Relaxed structures from a DFT study of Mo(NtBu)2(NMe2)2 adsorbed on bare TiN(100)

They can include metastable forms and reference structures, such as a clean host or a free molecule. Learned potentials proposed many of the starting structures, and made any amorphous part.

A slab (C12H30MoN84Ti80), relaxed in r2SCAN+rVV10 with the first 80 atoms held:
207
Lattice="13.3585 0 0 0 13.3585 0 0 0 30" pbc="T T F"
N 0 0 5
N 6.679 0 5
Ti 4.676 0.668 5
Ti 11.355 0.668 5
N 2.672 1.336 5
N 9.351 1.336 5
Ti 0.668 2.004 5
Ti 7.347 2.004 5
N 5.343 2.672 5
N 12.023 2.672 5
Ti 3.34 3.34 5
Ti 10.019 3.34 5
N 1.336 4.008 5
N 8.015 4.008 5
Ti 6.011 4.676 5
Ti 12.691 4.676 5
N 4.008 5.343 5
N 10.687 5.343 5
Ti 2.004 6.011 5
Ti 8.683 6.011 5
N 0 6.679 5
N 6.679 6.679 5
Ti 4.676 7.347 5
Ti 11.355 7.347 5
N 2.672 8.015 5
N 9.351 8.015 5
Ti 0.668 8.683 5
Ti 7.347 8.683 5
N 5.343 9.351 5
N 12.023 9.351 5
Ti 3.34 10.019 5
Ti 10.019 10.019 5
N 1.336 10.687 5
N 8.015 10.687 5
Ti 6.011 11.355 5
Ti 12.691 11.355 5
N 4.008 12.023 5
N 10.687 12.023 5
Ti 2.004 12.691 5
Ti 8.683 12.691 5
Ti 0 0 7.112
Ti 6.679 0 7.112
N 4.676 0.668 7.112
N 11.355 0.668 7.112
Ti 2.672 1.336 7.112
Ti 9.351 1.336 7.112
N 0.668 2.004 7.112
N 7.347 2.004 7.112
Ti 5.343 2.672 7.112
Ti 12.023 2.672 7.112
N 3.34 3.34 7.112
N 10.019 3.34 7.112
Ti 1.336 4.008 7.112
Ti 8.015 4.008 7.112
N 6.011 4.676 7.112
N 12.691 4.676 7.112
Ti 4.008 5.343 7.112
Ti 10.687 5.343 7.112
N 2.004 6.011 7.112
N 8.683 6.011 7.112
Ti 0 6.679 7.112
Ti 6.679 6.679 7.112
N 4.676 7.347 7.112
N 11.355 7.347 7.112
Ti 2.672 8.015 7.112
Ti 9.351 8.015 7.112
N 0.668 8.683 7.112
N 7.347 8.683 7.112
Ti 5.343 9.351 7.112
Ti 12.023 9.351 7.112
N 3.34 10.019 7.112
N 10.019 10.019 7.112
Ti 1.336 10.687 7.112
Ti 8.015 10.687 7.112
N 6.011 11.355 7.112
N 12.691 11.355 7.112
Ti 4.008 12.023 7.112
Ti 10.687 12.023 7.112
N 2.004 12.691 7.112
N 8.683 12.691 7.112
N 6.671 0.002 9.239
Ti 4.638 0.64 9.223
Ti 11.382 0.658 9.227
N 9.356 1.333 9.242
Ti 0.681 1.959 9.223
Ti 7.34 2.004 9.226
N 5.339 2.665 9.24
N 12.028 2.667 9.239
Ti 3.335 3.329 9.214
Ti 10.012 3.338 9.222
N 1.334 3.998 9.239
N 8.012 4.007 9.238
Ti 6.014 4.683 9.222
Ti 12.691 4.668 9.222
N 4.007 5.342 9.237
N 10.687 5.339 9.237
Ti 2.004 6.011 9.225
Ti 8.683 6.011 9.22
N 0.001 6.681 9.237
N 6.68 6.684 9.237
Ti 11.352 7.34 9.222
Ti 4.675 7.354 9.222
N 2.674 8.025 9.239
N 9.354 8.015 9.238
Ti 0.673 8.694 9.214
Ti 7.354 8.685 9.221
N 5.338 9.356 9.239
N 12.027 9.358 9.24
Ti 10.026 10.019 9.226
Ti 3.327 10.064 9.223
N 8.011 10.69 9.242
Ti 5.984 11.365 9.227
Ti 12.728 11.383 9.223
N 10.695 12.021 9.238
Ti 8.683 12.691 9.224
N 2.672 1.336 9.251
N 1.336 10.687 9.251
N 4.002 12.025 9.254
Ti 2.004 12.691 9.334
N 0.005 13.357 9.253
Ti 9.332 1.341 11.229
Ti 5.359 2.692 11.227
Ti 12.014 2.672 11.227
Ti 1.337 4.034 11.226
Ti 8.017 4.01 11.232
Ti 10.687 5.343 11.233
Ti 4.013 5.354 11.225
Ti 6.679 6.679 11.233
Ti 13.353 6.67 11.225
Ti 2.671 7.989 11.226
Ti 9.35 8.013 11.232
Ti 12.008 9.331 11.227
Ti 5.352 9.351 11.227
Ti 8.034 10.681 11.229
Ti 10.681 12.027 11.228
Ti 6.685 13.354 11.228
N 4.692 0.677 11.318
N 0.656 2.019 11.317
N 3.346 3.36 11.334
N 0.662 8.663 11.334
N 3.352 10.004 11.318
N 12.675 11.346 11.318
N 11.334 0.675 11.355
Ti 2.676 1.358 11.423
N 7.344 2.006 11.394
N 10.016 3.339 11.39
N 6.011 4.679 11.394
N 12.688 4.67 11.39
N 2.004 6.011 11.397
N 8.683 6.011 11.389
N 11.356 7.344 11.393
N 4.678 7.353 11.39
N 7.35 8.684 11.39
N 10.023 10.017 11.394
Ti 1.331 10.665 11.423
N 6.032 11.348 11.355
N 2.004 12.691 11.351
N 8.683 12.691 11.39
Ti 13.347 0.002 11.647
Ti 4.019 12.021 11.648
Mo 2.004 12.691 13.406
N 2.709 1.48 13.549
N 1.298 10.543 13.549
N 3.937 12.055 13.58
N 0.07 13.327 13.58
H 4.756 1.096 13.663
H 0.827 2.374 13.675
H 3.18 9.649 13.675
H 12.61 10.929 13.663
H 6.632 12.444 13.743
H 10.734 12.936 13.742
H 11.608 1.964 13.786
H 4.312 2.819 13.811
H 2.2 3.505 13.822
H 1.806 8.519 13.823
H 13.053 9.206 13.812
H 5.755 10.058 13.79
C 4.031 1.782 14.077
C 1.82 2.499 14.084
C 2.188 9.525 14.084
C 13.335 10.242 14.077
C 12.552 0.244 14.727
C 4.813 11.781 14.728
C 6.111 12.618 14.691
C 11.255 12.764 14.691
H 5.943 0.324 14.821
C 12.054 1.707 14.754
C 5.31 10.318 14.757
H 11.424 11.701 14.823
H 12.837 2.421 14.991
H 4.527 9.605 14.996
H 4.061 1.73 15.176
H 1.77 2.467 15.183
H 2.237 9.557 15.183
H 13.305 10.295 15.176
H 11.271 1.817 15.507
H 6.093 10.209 15.51
H 6.784 12.294 15.489
H 10.581 13.09 15.487
C 4.052 12.074 16.027
C 13.312 13.312 16.027
H 0.848 0.58 16.088
H 3.157 11.447 16.088
H 0.262 12.263 16.062
H 3.744 13.122 16.06
H 12.701 0.154 16.911
H 4.663 11.874 16.911

The free adsorbate (C12H30MoN4), relaxed in r2SCAN+rVV10:
47
C12H30MoN4
Mo 0 0 -0.713
C 2.672 -2.257 1.199
C 2.39 -0.75 1.227
C 3.678 0.028 0.931
C 1.841 -0.348 2.598
N 1.437 -0.45 0.193
H 3.071 -2.551 0.227
H 1.752 -2.816 1.377
H 3.399 -2.524 1.969
H 3.478 1.101 0.925
H 4.434 -0.182 1.691
H 4.077 -0.254 -0.044
H 0.923 -0.895 2.812
H 1.617 0.72 2.614
H 2.571 -0.564 3.382
C -2.672 2.258 1.196
C -2.39 0.75 1.226
C -1.842 0.35 2.598
C -3.677 -0.029 0.931
N -1.437 0.449 0.193
H -1.753 2.817 1.373
H -3.071 2.55 0.223
H -3.4 2.525 1.965
H -1.617 -0.717 2.616
H -0.924 0.898 2.812
H -2.572 0.568 3.381
H -4.076 0.252 -0.045
H -4.434 0.182 1.69
H -3.477 -1.101 0.927
C -0.459 2.541 -2.287
N 0.491 1.558 -1.811
C 1.838 1.848 -2.255
H -0.5 2.554 -3.386
H -1.456 2.324 -1.91
H -0.174 3.551 -1.958
H 1.909 1.824 -3.352
H 2.54 1.121 -1.85
H 2.149 2.852 -1.93
C 0.459 -2.543 -2.286
N -0.491 -1.559 -1.811
C -1.838 -1.848 -2.256
H 1.456 -2.326 -1.908
H 0.501 -2.556 -3.384
H 0.173 -3.553 -1.957
H -2.539 -1.121 -1.851
H -2.15 -2.851 -1.93
H -1.908 -1.824 -3.352

A slab (C12H30MoN84Ti80), relaxed in rev-vdW-DF2 with the first 80 atoms held:
207
Lattice="13.3772 0 0 0 13.3772 0 0 0 30.042" pbc="T T F"
N 0 0 5.007
N 6.688 0 5.007
Ti 4.683 0.669 5.007
Ti 11.371 0.669 5.007
N 2.676 1.338 5.007
N 9.364 1.338 5.007
Ti 0.669 2.007 5.007
Ti 7.357 2.007 5.007
N 5.351 2.676 5.007
N 12.04 2.676 5.007
Ti 3.345 3.345 5.007
Ti 10.033 3.345 5.007
N 1.338 4.014 5.007
N 8.026 4.014 5.007
Ti 6.019 4.683 5.007
Ti 12.709 4.683 5.007
N 4.014 5.351 5.007
N 10.702 5.351 5.007
Ti 2.007 6.019 5.007
Ti 8.695 6.019 5.007
N 0 6.688 5.007
N 6.688 6.688 5.007
Ti 4.683 7.357 5.007
Ti 11.371 7.357 5.007
N 2.676 8.026 5.007
N 9.364 8.026 5.007
Ti 0.669 8.695 5.007
Ti 7.357 8.695 5.007
N 5.351 9.364 5.007
N 12.04 9.364 5.007
Ti 3.345 10.033 5.007
Ti 10.033 10.033 5.007
N 1.338 10.702 5.007
N 8.026 10.702 5.007
Ti 6.019 11.371 5.007
Ti 12.709 11.371 5.007
N 4.014 12.04 5.007
N 10.702 12.04 5.007
Ti 2.007 12.709 5.007
Ti 8.695 12.709 5.007
Ti 0 0 7.122
Ti 6.688 0 7.122
N 4.683 0.669 7.122
N 11.371 0.669 7.122
Ti 2.676 1.338 7.122
Ti 9.364 1.338 7.122
N 0.669 2.007 7.122
N 7.357 2.007 7.122
Ti 5.351 2.676 7.122
Ti 12.04 2.676 7.122
N 3.345 3.345 7.122
N 10.033 3.345 7.122
Ti 1.338 4.014 7.122
Ti 8.026 4.014 7.122
N 6.019 4.683 7.122
N 12.709 4.683 7.122
Ti 4.014 5.351 7.122
Ti 10.702 5.351 7.122
N 2.007 6.019 7.122
N 8.695 6.019 7.122
Ti 0 6.688 7.122
Ti 6.688 6.688 7.122
N 4.683 7.357 7.122
N 11.371 7.357 7.122
Ti 2.676 8.026 7.122
Ti 9.364 8.026 7.122
N 0.669 8.695 7.122
N 7.357 8.695 7.122
Ti 5.351 9.364 7.122
Ti 12.04 9.364 7.122
N 3.345 10.033 7.122
N 10.033 10.033 7.122
Ti 1.338 10.702 7.122
Ti 8.026 10.702 7.122
N 6.019 11.371 7.122
N 12.709 11.371 7.122
Ti 4.014 12.04 7.122
Ti 10.702 12.04 7.122
N 2.007 12.709 7.122
N 8.695 12.709 7.122
Ti 4.645 0.643 9.235
Ti 11.398 0.659 9.237
Ti 0.683 1.964 9.235
Ti 7.351 2.007 9.233
Ti 3.34 3.332 9.226
Ti 10.027 3.344 9.23
Ti 6.023 4.689 9.23
Ti 12.709 4.676 9.231
Ti 2.007 6.02 9.232
Ti 8.695 6.02 9.23
Ti 4.682 7.364 9.231
Ti 11.368 7.35 9.23
Ti 0.674 8.707 9.225
Ti 7.364 8.696 9.23
Ti 10.039 10.033 9.233
Ti 3.331 10.076 9.235
Ti 5.993 11.381 9.238
Ti 12.745 11.397 9.235
Ti 8.695 12.709 9.231
N 6.681 0.002 9.251
N 2.675 1.337 9.262
N 9.369 1.335 9.254
N 5.347 2.67 9.252
N 12.045 2.671 9.252
N 1.336 4.005 9.251
N 8.024 4.013 9.252
N 4.013 5.35 9.25
N 10.702 5.347 9.251
N 0.001 6.69 9.25
N 6.689 6.693 9.251
N 2.678 8.035 9.251
N 9.366 8.027 9.251
N 5.346 9.369 9.252
N 12.043 9.37 9.252
N 1.338 10.703 9.262
N 8.022 10.705 9.254
N 4.007 12.042 9.272
N 10.71 12.038 9.251
N 0.006 13.375 9.272
Ti 2.007 12.709 9.38
Ti 6.697 -0.001 11.241
Ti 9.349 1.342 11.242
Ti 5.369 2.695 11.24
Ti 12.031 2.679 11.241
Ti 1.335 4.04 11.239
Ti 8.028 4.016 11.247
Ti 4.019 5.357 11.24
Ti 10.702 5.35 11.248
Ti 6.689 6.689 11.248
Ti 13.372 6.682 11.239
Ti 2.678 8 11.239
Ti 9.363 8.024 11.247
Ti 12.022 9.345 11.24
Ti 5.359 9.36 11.241
Ti 8.041 10.697 11.242
Ti 10.694 12.04 11.241
N 4.701 0.68 11.338
N 0.657 2.025 11.338
N 3.356 10.015 11.338
N 12.69 11.36 11.338
N 11.348 0.676 11.375
Ti 2.686 1.373 11.425
N 7.356 2.009 11.406
N 10.03 3.345 11.403
N 3.352 3.366 11.355
N 6.021 4.685 11.406
N 12.706 4.679 11.403
N 2.007 6.02 11.407
N 8.695 6.02 11.402
N 4.684 7.361 11.403
N 11.37 7.354 11.406
N 0.662 8.673 11.355
N 7.36 8.695 11.403
N 10.035 10.03 11.406
Ti 1.327 10.666 11.425
N 6.042 11.364 11.375
N 2.007 12.709 11.388
N 8.695 12.709 11.402
Ti 13.354 0.007 11.638
Ti 4.037 12.033 11.638
Mo 2.007 12.709 13.415
N 2.715 1.472 13.576
N 1.298 10.567 13.576
N 3.934 12.071 13.601
N 0.08 13.346 13.601
H 4.771 1.08 13.686
H 0.829 2.379 13.688
H 3.184 9.66 13.688
H 12.62 10.961 13.686
H 11.583 1.948 13.773
H 5.807 10.091 13.773
H 6.629 12.512 13.76
H 10.762 12.905 13.76
H 4.327 2.813 13.851
H 2.217 3.509 13.852
H 1.796 8.53 13.852
H 13.063 9.227 13.852
C 4.041 1.768 14.109
C 1.826 2.498 14.11
C 2.188 9.542 14.11
C 13.35 10.273 14.109
C 12.571 0.258 14.749
C 12.053 1.72 14.745
C 5.337 10.32 14.746
C 4.82 11.782 14.749
C 6.114 12.636 14.729
C 11.276 12.781 14.729
H 5.938 0.322 14.913
H 11.453 11.718 14.914
H 12.833 2.458 14.954
H 4.557 9.583 14.955
H 4.068 1.705 15.216
H 1.768 2.463 15.217
H 2.245 9.577 15.217
H 13.323 10.336 15.216
H 11.275 1.84 15.514
H 6.116 10.2 15.515
H 6.807 12.279 15.507
H 10.584 13.138 15.507
H 0.844 0.64 16.126
H 3.169 11.4 16.126
C 4.061 12.044 16.062
H 0.276 12.323 16.118
H 3.737 13.095 16.118
C 13.33 13.374 16.062
H 12.702 0.203 16.943
H 4.689 11.837 16.944

A slab (C12H30MoN84Ti80), relaxed in vdW-DF2 with the first 80 atoms held:
207
Lattice="13.6898 0 0 0 13.6898 0 0 0 30.744" pbc="T T F"
N 0 0 5.124
N 6.845 0 5.124
Ti 4.792 0.685 5.124
Ti 11.637 0.685 5.124
N 2.738 1.369 5.124
N 9.583 1.369 5.124
Ti 0.685 2.054 5.124
Ti 7.529 2.054 5.124
N 5.476 2.738 5.124
N 12.321 2.738 5.124
Ti 3.423 3.423 5.124
Ti 10.268 3.423 5.124
N 1.369 4.107 5.124
N 8.214 4.107 5.124
Ti 6.16 4.792 5.124
Ti 13.006 4.792 5.124
N 4.107 5.476 5.124
N 10.952 5.476 5.124
Ti 2.054 6.16 5.124
Ti 8.898 6.16 5.124
N 0 6.845 5.124
N 6.845 6.845 5.124
Ti 4.792 7.529 5.124
Ti 11.637 7.529 5.124
N 2.738 8.214 5.124
N 9.583 8.214 5.124
Ti 0.685 8.898 5.124
Ti 7.529 8.898 5.124
N 5.476 9.583 5.124
N 12.321 9.583 5.124
Ti 3.423 10.268 5.124
Ti 10.268 10.268 5.124
N 1.369 10.952 5.124
N 8.214 10.952 5.124
Ti 6.16 11.637 5.124
Ti 13.006 11.637 5.124
N 4.107 12.321 5.124
N 10.952 12.321 5.124
Ti 2.054 13.006 5.124
Ti 8.898 13.006 5.124
Ti 0 0 7.288
Ti 6.845 0 7.288
N 4.792 0.685 7.288
N 11.637 0.685 7.288
Ti 2.738 1.369 7.288
Ti 9.583 1.369 7.288
N 0.685 2.054 7.288
N 7.529 2.054 7.288
Ti 5.476 2.738 7.288
Ti 12.321 2.738 7.288
N 3.423 3.423 7.288
N 10.268 3.423 7.288
Ti 1.369 4.107 7.288
Ti 8.214 4.107 7.288
N 6.16 4.792 7.288
N 13.006 4.792 7.288
Ti 4.107 5.476 7.288
Ti 10.952 5.476 7.288
N 2.054 6.16 7.288
N 8.898 6.16 7.288
Ti 0 6.845 7.288
Ti 6.845 6.845 7.288
N 4.792 7.529 7.288
N 11.637 7.529 7.288
Ti 2.738 8.214 7.288
Ti 9.583 8.214 7.288
N 0.685 8.898 7.288
N 7.529 8.898 7.288
Ti 5.476 9.583 7.288
Ti 12.321 9.583 7.288
N 3.423 10.268 7.288
N 10.268 10.268 7.288
Ti 1.369 10.952 7.288
Ti 8.214 10.952 7.288
N 6.16 11.637 7.288
N 13.006 11.637 7.288
Ti 4.107 12.321 7.288
Ti 10.952 12.321 7.288
N 2.054 13.006 7.288
N 8.898 13.006 7.288
Ti 7.523 2.053 9.448
Ti 3.417 3.406 9.446
Ti 10.259 3.422 9.447
Ti 6.166 4.802 9.445
Ti 13.006 4.783 9.445
Ti 2.054 6.16 9.444
Ti 8.899 6.16 9.447
Ti 4.791 7.538 9.445
Ti 11.631 7.519 9.445
Ti 0.69 8.915 9.446
Ti 7.538 8.899 9.447
Ti 10.274 10.268 9.448
Ti 8.898 13.005 9.446
N 6.835 0.002 9.478
Ti 4.733 0.644 9.47
Ti 11.67 0.673 9.461
N 2.737 1.364 9.494
N 9.589 1.365 9.482
Ti 0.708 1.987 9.471
N 5.473 2.731 9.478
N 12.329 2.732 9.479
N 1.366 4.096 9.477
N 8.212 4.107 9.478
N 4.107 5.474 9.476
N 10.952 5.471 9.478
N 0 6.847 9.476
N 6.845 6.85 9.478
N 2.741 8.225 9.477
N 9.585 8.214 9.478
N 5.468 9.589 9.479
N 12.324 9.59 9.478
Ti 3.399 10.334 9.471
N 1.37 10.957 9.494
N 8.208 10.956 9.482
Ti 6.127 11.648 9.461
Ti 13.064 11.677 9.469
N 4.094 12.325 9.477
N 10.963 12.319 9.478
N 0.013 13.686 9.477
Ti 2.054 13.005 9.661
Ti 9.563 1.373 11.511
Ti 12.312 2.741 11.506
Ti 5.51 2.764 11.502
Ti 1.36 4.15 11.501
Ti 8.221 4.112 11.517
Ti 4.114 5.478 11.506
Ti 10.956 5.477 11.517
Ti 6.841 6.844 11.517
Ti 13.683 6.843 11.506
Ti 2.747 8.171 11.501
Ti 9.576 8.209 11.517
Ti 5.484 9.58 11.506
Ti 12.287 9.557 11.502
Ti 8.234 10.948 11.511
Ti 10.945 12.323 11.506
Ti 6.851 13.687 11.506
N 4.812 0.693 11.61
N 11.62 0.69 11.642
N 0.671 2.071 11.609
N 3.432 3.447 11.613
N 0.675 8.874 11.613
N 3.436 10.25 11.609
N 6.177 11.631 11.642
N 12.985 11.628 11.61
N 7.53 2.055 11.66
N 10.267 3.423 11.656
N 6.163 4.793 11.659
N 13.004 4.789 11.655
N 2.054 6.16 11.66
N 8.899 6.16 11.656
N 4.793 7.532 11.655
N 11.634 7.528 11.659
N 7.53 8.898 11.656
N 10.267 10.266 11.66
N 2.054 13.005 11.695
N 8.899 13.005 11.656
Ti 2.759 1.429 11.751
Ti 1.348 10.892 11.751
Ti 13.649 0.014 12.016
Ti 4.148 12.307 12.016
Mo 2.053 13.005 13.791
N 2.794 1.534 13.93
N 1.313 10.786 13.93
N 4.036 12.345 13.975
N 0.071 13.666 13.975
H 4.864 1.15 14.072
H 0.907 2.47 14.071
H 3.2 9.851 14.071
H 12.932 11.171 14.072
H 11.883 1.981 14.204
H 5.913 10.34 14.205
H 6.749 12.8 14.201
H 11.048 13.211 14.201
H 4.419 2.857 14.289
H 2.287 3.568 14.29
H 1.82 8.753 14.289
H 13.378 9.464 14.289
C 4.13 1.814 14.502
C 1.892 2.559 14.502
C 2.215 9.761 14.501
C 13.667 10.507 14.502
C 12.88 0.269 15.154
C 12.367 1.747 15.158
C 5.429 10.574 15.158
C 4.916 12.052 15.154
C 6.219 12.918 15.151
C 11.578 13.092 15.151
H 6.028 0.283 15.322
H 13.156 2.47 15.342
H 4.64 9.851 15.342
H 11.769 12.038 15.322
H 4.135 1.703 15.596
H 1.821 2.473 15.596
H 2.286 9.848 15.596
H 13.662 10.618 15.596
H 11.617 1.874 15.944
H 6.179 10.447 15.944
H 6.891 12.575 15.944
H 10.906 13.436 15.943
C 13.661 0.004 16.471
H 0.859 0.64 16.53
H 3.248 11.681 16.53
C 4.136 12.318 16.471
H 0.288 12.649 16.53
H 3.818 13.362 16.529
H 13.041 0.214 17.349
H 4.755 12.108 17.349
